Relaxed structures from a DFT study of Pd on W's site at the top of the slip by 1/2[1-11] on (110) in W (Im-3m)

They can include metastable forms and reference structures, such as a clean host or a free molecule. Learned potentials proposed many of the starting structures, and made any amorphous part.

A guest at one site (PdW119), relaxed in r2SCAN with the slip held:
120
Lattice="7.3183 -5.1748 0 1.8296 10.3497 0 0.4574 -1.2937 22.5901" pbc="T T T"
W 5.49 -3.882 1.031
W 1.829 -1.294 1.03
W 4.575 -1.293 1.028
W 7.318 -1.294 1.031
W 0.915 1.294 1.03
W 3.659 1.293 1.031
W 6.403 1.294 1.03
W 2.745 3.882 1.027
W 5.488 3.881 1.031
W 8.233 3.881 1.028
W 1.83 6.468 1.032
W 4.574 6.47 1.031
W 7.32 -5.174 3.275
W 3.659 -2.588 3.275
W 6.4 -2.586 3.274
W 2.748 -0.001 3.274
W 5.488 0 3.275
W 8.233 -0.001 3.271
W 1.828 2.586 3.275
W 4.573 2.588 3.272
W 7.318 2.588 3.273
W 3.659 5.174 3.275
W 6.405 5.175 3.271
W 2.744 7.763 3.271
W 5.488 -3.878 5.516
W 1.832 -1.296 5.517
W 4.574 -1.294 5.53
W 7.315 -1.292 5.516
W 0.915 1.294 5.511
W 3.66 1.29 5.516
W 6.402 1.294 5.51
W 2.744 3.885 5.507
W 5.489 3.88 5.518
W 8.233 3.878 5.506
W 1.829 6.469 5.514
W 4.576 6.468 5.51
W 7.306 -5.186 7.737
W 8.228 0 7.747
W 1.842 2.598 7.738
W 4.573 2.584 7.748
W 7.321 2.587 7.749
W 3.657 5.176 7.748
W 6.404 5.177 7.748
W 2.749 7.762 7.746
W 3.664 -2.593 7.75
W 6.427 -2.605 7.769
W 2.72 0.018 7.769
W 5.486 0.006 7.751
W 5.457 -3.876 10.022
W 1.848 -1.349 9.985
W 4.574 -1.29 9.959
W 7.299 -1.242 9.988
Pd 0.914 1.294 9.95
W 3.689 1.287 10.027
W 6.432 1.319 9.999
W 2.708 3.844 9.979
W 5.488 3.88 9.971
W 8.27 3.92 9.979
W 4.547 6.444 10
W 1.831 6.468 10.003
W 6.851 -3.869 12.375
W 3.191 -1.266 12.4
W 5.96 -1.321 12.405
W 2.293 1.282 12.377
W 5.035 1.296 12.44
W 7.769 1.28 12.44
W 1.392 3.9 12.432
W 4.121 3.884 12.405
W 6.856 3.878 12.407
W 3.209 6.482 12.438
W 5.943 6.466 12.442
W 2.266 9.037 12.431
W 7.775 -2.595 14.641
W 1.373 0.007 14.64
W 5.032 -2.587 14.651
W 4.114 0 14.651
W 6.863 -0.005 14.67
W 3.201 2.59 14.657
W 5.943 2.59 14.663
W 8.687 2.589 14.667
W 2.292 5.172 14.668
W 5.033 5.173 14.663
W 7.778 5.172 14.658
W 4.115 7.767 14.67
W 6.861 -3.88 16.888
W 3.202 -1.292 16.891
W 5.946 -1.295 16.892
W 2.286 1.292 16.888
W 5.03 1.294 16.895
W 7.775 1.293 16.897
W 1.372 3.879 16.896
W 4.116 3.88 16.896
W 6.862 3.883 16.895
W 3.203 6.47 16.897
W 5.947 6.469 16.896
W 2.287 9.057 16.898
W 5.032 -2.587 19.135
W 7.775 -2.59 19.134
W 1.373 0.002 19.133
W 4.116 0 19.135
W 6.861 -0.001 19.134
W 3.202 2.588 19.135
W 5.946 2.586 19.136
W 8.691 2.589 19.135
W 2.286 5.174 19.135
W 5.032 5.176 19.134
W 7.776 5.175 19.136
W 4.117 7.762 19.136
W 6.862 -3.881 21.378
W 3.201 -1.292 21.378
W 5.945 -1.295 21.379
W 2.287 1.294 21.38
W 5.032 1.293 21.378
W 7.776 1.292 21.381
W 1.371 3.882 21.379
W 4.116 3.881 21.38
W 6.86 3.882 21.379
W 3.203 6.469 21.379
W 5.947 6.468 21.379
W 2.288 9.056 21.379

A guest at one site (PdW119), relaxed in r2SCAN with the slip held:
120
Lattice="7.3183 -5.1748 0 1.8296 10.3497 0 0.4574 -1.2937 22.5901" pbc="T T T"
W 5.488 -3.88 1.032
W 1.83 -1.295 1.031
W 4.574 -1.293 1.03
W 7.318 -1.294 1.028
W 0.913 1.292 1.03
W 3.659 1.293 1.028
W 6.403 1.295 1.03
W 2.744 3.88 1.03
W 5.489 3.881 1.028
W 8.234 3.882 1.03
W 1.83 6.469 1.028
W 4.574 6.468 1.029
W 7.318 -5.175 3.273
W 3.659 -2.588 3.287
W 6.401 -2.586 3.27
W 2.746 -0.002 3.27
W 5.488 0 3.27
W 8.233 0 3.273
W 1.831 2.589 3.264
W 4.574 2.588 3.274
W 7.317 2.585 3.265
W 3.66 5.176 3.27
W 6.402 5.177 3.27
W 2.748 7.761 3.27
W 5.507 -3.896 5.536
W 1.811 -1.279 5.535
W 4.573 -1.293 5.51
W 7.315 -1.294 5.508
W 0.923 1.307 5.493
W 3.659 1.292 5.51
W 6.403 1.293 5.511
W 2.744 3.881 5.51
W 5.489 3.883 5.51
W 8.227 3.869 5.491
W 1.831 6.469 5.508
W 4.575 6.468 5.51
W 3.659 -2.588 7.738
W 6.39 -2.558 7.745
W 5.504 0.012 7.743
W 8.233 0.001 7.742
W 1.806 2.56 7.739
W 4.574 2.588 7.743
W 7.342 2.615 7.74
W 3.644 5.161 7.742
W 2.759 7.734 7.745
Pd 7.317 -5.177 7.785
W 2.772 0.001 7.756
W 6.377 5.174 7.756
W 5.51 -3.906 9.937
W 1.809 -1.269 9.939
W 4.558 -1.295 9.998
W 7.321 -1.282 9.991
W 3.664 1.293 9.982
W 6.396 1.292 9.981
W 0.919 1.355 10.025
W 8.229 3.82 10.026
W 2.752 3.884 9.983
W 5.482 3.881 9.983
W 1.828 6.459 9.988
W 4.59 6.467 9.997
W 6.865 -3.876 12.404
W 3.195 -1.304 12.405
W 5.949 -1.285 12.427
W 2.294 1.285 12.434
W 5.027 1.293 12.423
W 7.775 1.3 12.415
W 1.374 3.873 12.417
W 4.121 3.882 12.425
W 6.854 3.888 12.436
W 3.199 6.461 12.426
W 5.952 6.479 12.402
W 2.282 9.052 12.405
W 5.031 -2.588 14.658
W 7.777 -2.588 14.663
W 1.373 -0.002 14.658
W 4.118 -0.002 14.665
W 6.862 -0.001 14.662
W 3.202 2.588 14.665
W 5.947 2.587 14.665
W 8.69 2.588 14.664
W 2.285 5.176 14.662
W 5.029 5.177 14.666
W 7.775 5.177 14.659
W 4.116 7.762 14.658
W 6.861 -3.881 16.895
W 3.201 -1.294 16.895
W 5.947 -1.294 16.897
W 2.287 1.292 16.897
W 5.031 1.293 16.896
W 7.776 1.294 16.897
W 1.372 3.881 16.897
W 4.117 3.881 16.897
W 6.861 3.882 16.897
W 3.201 6.469 16.899
W 5.947 6.469 16.894
W 2.286 9.056 16.894
W 5.03 -2.587 19.136
W 7.775 -2.588 19.136
W 1.372 -0.001 19.136
W 4.116 0 19.136
W 6.861 0.001 19.137
W 3.201 2.587 19.136
W 5.945 2.588 19.137
W 8.691 2.588 19.137
W 2.288 5.175 19.136
W 5.032 5.175 19.137
W 7.776 5.175 19.135
W 4.117 7.762 19.135
W 6.861 -3.881 21.38
W 3.201 -1.293 21.38
W 5.945 -1.295 21.38
W 2.287 1.295 21.379
W 5.031 1.294 21.381
W 7.775 1.293 21.379
W 1.372 3.881 21.382
W 4.117 3.881 21.381
W 6.861 3.881 21.381
W 3.202 6.469 21.38
W 5.946 6.468 21.379
W 2.288 9.056 21.38

A guest at one site (PdW119), relaxed in r2SCAN with the slip held:
120
Lattice="7.3183 -5.1748 0 1.8296 10.3497 0 0.4574 -1.2937 22.5901" pbc="T T T"
W 5.487 -3.88 1.027
W 1.831 -1.295 1.027
W 4.574 -1.293 1.044
W 7.316 -1.293 1.026
W 0.915 1.294 1.028
W 3.661 1.292 1.027
W 6.402 1.292 1.028
W 2.747 3.884 1.022
W 5.488 3.881 1.032
W 8.231 3.879 1.022
W 1.829 6.468 1.031
W 4.575 6.471 1.028
W 7.307 -5.193 3.246
W 1.84 2.603 3.243
W 3.66 -2.586 3.268
W 6.424 -2.602 3.292
W 2.725 0.015 3.293
W 5.489 -0.002 3.268
W 8.232 0 3.269
W 4.574 2.586 3.27
W 7.316 2.585 3.272
W 3.661 5.177 3.273
W 6.403 5.177 3.27
W 2.746 7.763 3.27
W 5.46 -3.879 5.514
W 1.839 -1.321 5.51
W 4.574 -1.294 5.509
W 7.308 -1.268 5.511
Pd 0.917 1.297 5.504
W 3.687 1.291 5.513
W 6.415 1.31 5.509
W 2.724 3.853 5.507
W 5.489 3.88 5.512
W 8.252 3.91 5.507
W 1.829 6.468 5.511
W 4.563 6.453 5.509
W 6.426 -2.604 7.716
W 2.721 0.016 7.716
W 8.235 -0.001 7.744
W 4.574 2.586 7.741
W 7.32 2.587 7.744
W 3.658 5.175 7.744
W 6.404 5.176 7.742
W 2.742 7.763 7.744
W 7.318 -5.188 7.773
W 3.663 -2.588 7.751
W 5.485 0.001 7.75
W 1.831 2.602 7.773
W 5.493 -3.888 9.99
W 1.841 -1.298 9.988
W 4.574 -1.292 9.959
W 7.306 -1.289 9.989
W 0.914 1.292 9.985
W 3.656 1.301 9.989
W 6.401 1.294 9.987
W 2.754 3.884 10.001
W 5.488 3.881 9.98
W 8.223 3.876 10
W 1.831 6.468 9.979
W 4.576 6.47 9.987
W 6.858 -3.881 12.419
W 3.204 -1.294 12.416
W 5.946 -1.296 12.417
W 2.289 1.295 12.42
W 5.034 1.291 12.421
W 7.778 1.294 12.419
W 1.37 3.876 12.43
W 4.115 3.883 12.423
W 6.862 3.88 12.421
W 3.199 6.471 12.419
W 5.942 6.47 12.423
W 2.29 9.061 12.43
W 5.032 -2.587 14.663
W 7.774 -2.588 14.664
W 1.374 0.001 14.662
W 4.117 0 14.662
W 6.86 0 14.664
W 3.203 2.586 14.665
W 5.947 2.587 14.662
W 8.69 2.588 14.663
W 2.287 5.175 14.663
W 5.031 5.175 14.662
W 7.774 5.176 14.665
W 4.117 7.762 14.665
W 6.861 -3.882 16.896
W 3.202 -1.294 16.896
W 5.946 -1.293 16.898
W 2.287 1.294 16.898
W 5.032 1.293 16.898
W 7.776 1.294 16.898
W 1.372 3.881 16.897
W 4.117 3.881 16.897
W 6.86 3.882 16.897
W 3.203 6.468 16.897
W 5.946 6.47 16.898
W 2.287 9.056 16.898
W 5.031 -2.588 19.135
W 7.776 -2.587 19.138
W 1.373 0 19.137
W 4.116 0 19.137
W 6.861 0 19.138
W 3.202 2.588 19.135
W 5.946 2.587 19.138
W 8.69 2.587 19.135
W 2.287 5.175 19.139
W 5.031 5.175 19.138
W 7.776 5.175 19.138
W 4.116 7.762 19.138
W 6.859 -3.88 21.382
W 3.204 -1.296 21.382
W 5.946 -1.294 21.381
W 2.286 1.292 21.38
W 5.031 1.294 21.379
W 7.776 1.294 21.38
W 1.372 3.881 21.379
W 4.117 3.881 21.381
W 6.862 3.881 21.378
W 3.202 6.469 21.379
W 5.946 6.469 21.381
W 2.287 9.057 21.38

A guest at one site (PdW119), relaxed in r2SCAN with the slip held:
120
Lattice="7.3183 -5.1748 0 1.8296 10.3497 0 0.4574 -1.2937 22.5901" pbc="T T T"
W 4.574 -1.295 1.025
W 7.317 -1.294 1.03
W 0.927 1.309 1.004
W 3.659 1.293 1.029
W 6.402 1.292 1.03
W 2.746 3.883 1.03
W 5.489 3.882 1.029
W 8.222 3.866 1.003
W 1.83 6.469 1.029
W 4.574 6.47 1.025
W 5.509 -3.897 1.054
W 1.809 -1.279 1.054
Pd 7.316 -5.179 3.265
W 3.659 -2.587 3.27
W 6.394 -2.561 3.271
W 2.776 -0.003 3.271
W 5.501 0.017 3.271
W 8.234 0.001 3.272
W 1.809 2.557 3.271
W 4.574 2.588 3.272
W 7.339 2.619 3.271
W 3.648 5.157 3.271
W 6.372 5.179 3.271
W 2.755 7.736 3.272
W 5.509 -3.896 5.484
W 1.809 -1.279 5.484
W 4.573 -1.295 5.513
W 7.318 -1.295 5.511
W 0.923 1.309 5.535
W 3.659 1.292 5.511
W 6.403 1.292 5.509
W 2.745 3.883 5.51
W 5.489 3.882 5.511
W 8.225 3.867 5.536
W 1.83 6.469 5.511
W 4.574 6.47 5.514
W 7.319 -5.175 7.743
W 3.659 -2.587 7.724
W 6.4 -2.586 7.747
W 2.747 -0.002 7.746
W 5.488 -0.002 7.743
W 8.233 0 7.742
W 4.574 2.587 7.74
W 3.66 5.177 7.744
W 6.401 5.177 7.747
W 2.748 7.761 7.748
W 1.834 2.589 7.751
W 7.313 2.585 7.752
W 5.488 -3.879 9.981
W 1.831 -1.296 9.981
W 4.573 -1.294 9.985
W 7.32 -1.296 9.988
W 0.912 1.291 9.984
W 3.66 1.29 9.988
W 6.405 1.295 9.981
W 2.742 3.88 9.982
W 5.487 3.885 9.989
W 8.236 3.883 9.984
W 1.828 6.473 9.99
W 4.575 6.468 9.986
W 6.861 -3.878 12.421
W 3.201 -1.29 12.423
W 5.943 -1.295 12.42
W 2.286 1.294 12.423
W 5.031 1.295 12.419
W 7.776 1.289 12.419
W 1.373 3.883 12.42
W 4.117 3.879 12.419
W 6.861 3.881 12.423
W 3.205 6.472 12.424
W 5.946 6.466 12.422
W 2.288 9.055 12.419
W 5.031 -2.588 14.664
W 7.774 -2.587 14.663
W 1.371 0.001 14.663
W 4.117 0 14.663
W 6.861 0 14.663
W 3.201 2.588 14.664
W 5.947 2.587 14.663
W 8.691 2.587 14.663
W 2.288 5.175 14.662
W 5.032 5.175 14.664
W 7.776 5.174 14.661
W 4.117 7.763 14.662
W 6.861 -3.881 16.899
W 3.201 -1.293 16.898
W 5.945 -1.294 16.898
W 2.287 1.295 16.896
W 5.031 1.294 16.9
W 7.776 1.292 16.896
W 1.372 3.881 16.9
W 4.117 3.881 16.898
W 6.862 3.881 16.898
W 3.202 6.469 16.899
W 5.946 6.468 16.896
W 2.287 9.056 16.897
W 5.032 -2.587 19.138
W 7.775 -2.587 19.135
W 1.372 -0.002 19.137
W 4.116 -0.001 19.135
W 6.861 0.001 19.139
W 3.202 2.587 19.139
W 5.946 2.588 19.135
W 8.691 2.589 19.138
W 2.288 5.175 19.136
W 5.031 5.175 19.138
W 7.774 5.176 19.139
W 4.118 7.76 19.139
W 6.859 -3.881 21.378
W 3.204 -1.295 21.379
W 5.945 -1.296 21.38
W 2.289 1.297 21.372
W 5.031 1.294 21.384
W 7.774 1.291 21.372
W 1.372 3.881 21.384
W 4.118 3.883 21.38
W 6.859 3.883 21.379
W 3.204 6.468 21.378
W 5.946 6.468 21.397
W 2.287 9.056 21.38

A guest at one site (PdW119), relaxed in r2SCAN with the slip held:
120
Lattice="7.3183 -5.1748 0 1.8296 10.3497 0 0.4574 -1.2937 22.5901" pbc="T T T"
W 5.458 -3.878 1.03
W 1.84 -1.32 1.029
W 4.574 -1.294 1.028
W 7.307 -1.269 1.028
Pd 0.918 1.298 1.027
W 3.69 1.29 1.029
W 6.415 1.311 1.029
W 2.723 3.849 1.028
W 5.488 3.881 1.028
W 8.254 3.914 1.028
W 1.829 6.467 1.029
W 4.562 6.452 1.029
W 6.424 -2.602 3.247
W 2.724 0.015 3.247
W 7.307 -5.189 3.295
W 3.659 -2.586 3.275
W 5.489 -0.001 3.275
W 8.233 -0.001 3.271
W 1.841 2.601 3.296
W 4.574 2.586 3.272
W 7.316 2.585 3.27
W 3.661 5.177 3.27
W 6.403 5.176 3.271
W 2.745 7.763 3.271
W 5.486 -3.879 5.511
W 1.831 -1.294 5.512
W 4.574 -1.294 5.494
W 7.317 -1.293 5.512
W 0.915 1.294 5.511
W 3.661 1.291 5.511
W 6.402 1.292 5.51
W 2.748 3.884 5.518
W 5.489 3.881 5.506
W 8.229 3.879 5.517
W 1.83 6.468 5.507
W 4.576 6.47 5.51
W 7.319 -5.173 7.743
W 3.659 -2.587 7.744
W 6.401 -2.586 7.742
W 2.746 -0.002 7.741
W 5.489 0 7.743
W 8.233 -0.001 7.745
W 1.829 2.586 7.743
W 4.574 2.587 7.746
W 7.319 2.588 7.743
W 3.659 5.174 7.742
W 6.403 5.175 7.746
W 2.744 7.763 7.744
W 5.489 -3.88 9.986
W 1.829 -1.293 9.985
W 4.574 -1.293 9.988
W 7.319 -1.296 9.986
W 0.915 1.293 9.985
W 3.658 1.293 9.983
W 6.403 1.292 9.984
W 2.747 3.881 9.988
W 5.49 3.881 9.983
W 8.232 3.881 9.988
W 1.829 6.468 9.98
W 4.572 6.473 9.984
W 6.862 -3.881 12.422
W 3.202 -1.295 12.42
W 5.946 -1.292 12.423
W 2.287 1.294 12.422
W 5.031 1.295 12.421
W 7.775 1.294 12.421
W 1.37 3.883 12.422
W 4.116 3.882 12.423
W 6.86 3.88 12.422
W 3.203 6.467 12.419
W 5.948 6.466 12.422
W 2.287 9.056 12.423
W 5.031 -2.587 14.663
W 7.776 -2.588 14.665
W 1.372 0 14.664
W 4.116 0 14.664
W 6.86 0 14.664
W 3.202 2.588 14.662
W 5.946 2.587 14.665
W 8.691 2.587 14.662
W 2.287 5.175 14.666
W 5.032 5.175 14.665
W 7.776 5.175 14.665
W 4.117 7.762 14.664
W 6.859 -3.88 16.9
W 3.203 -1.295 16.901
W 5.946 -1.294 16.898
W 2.287 1.293 16.899
W 5.031 1.294 16.897
W 7.776 1.294 16.899
W 1.372 3.881 16.897
W 4.117 3.881 16.899
W 6.861 3.881 16.896
W 3.202 6.469 16.897
W 5.946 6.469 16.899
W 2.288 9.057 16.898
W 7.774 -2.587 19.134
W 1.372 0 19.136
W 4.119 -0.002 19.135
W 6.86 -0.001 19.136
W 3.204 2.591 19.13
W 5.946 2.587 19.141
W 8.689 2.584 19.13
W 2.287 5.175 19.14
W 5.032 5.176 19.137
W 7.774 5.176 19.135
W 4.119 7.762 19.135
W 5.031 -2.587 19.154
W 6.883 -3.897 21.405
W 3.18 -1.278 21.405
W 5.946 -1.295 21.376
W 2.299 1.308 21.353
W 5.032 1.292 21.38
W 7.774 1.292 21.381
W 1.371 3.881 21.38
W 4.118 3.884 21.381
W 6.861 3.883 21.38
W 3.203 6.469 21.38
W 5.947 6.47 21.376
W 2.275 9.041 21.356
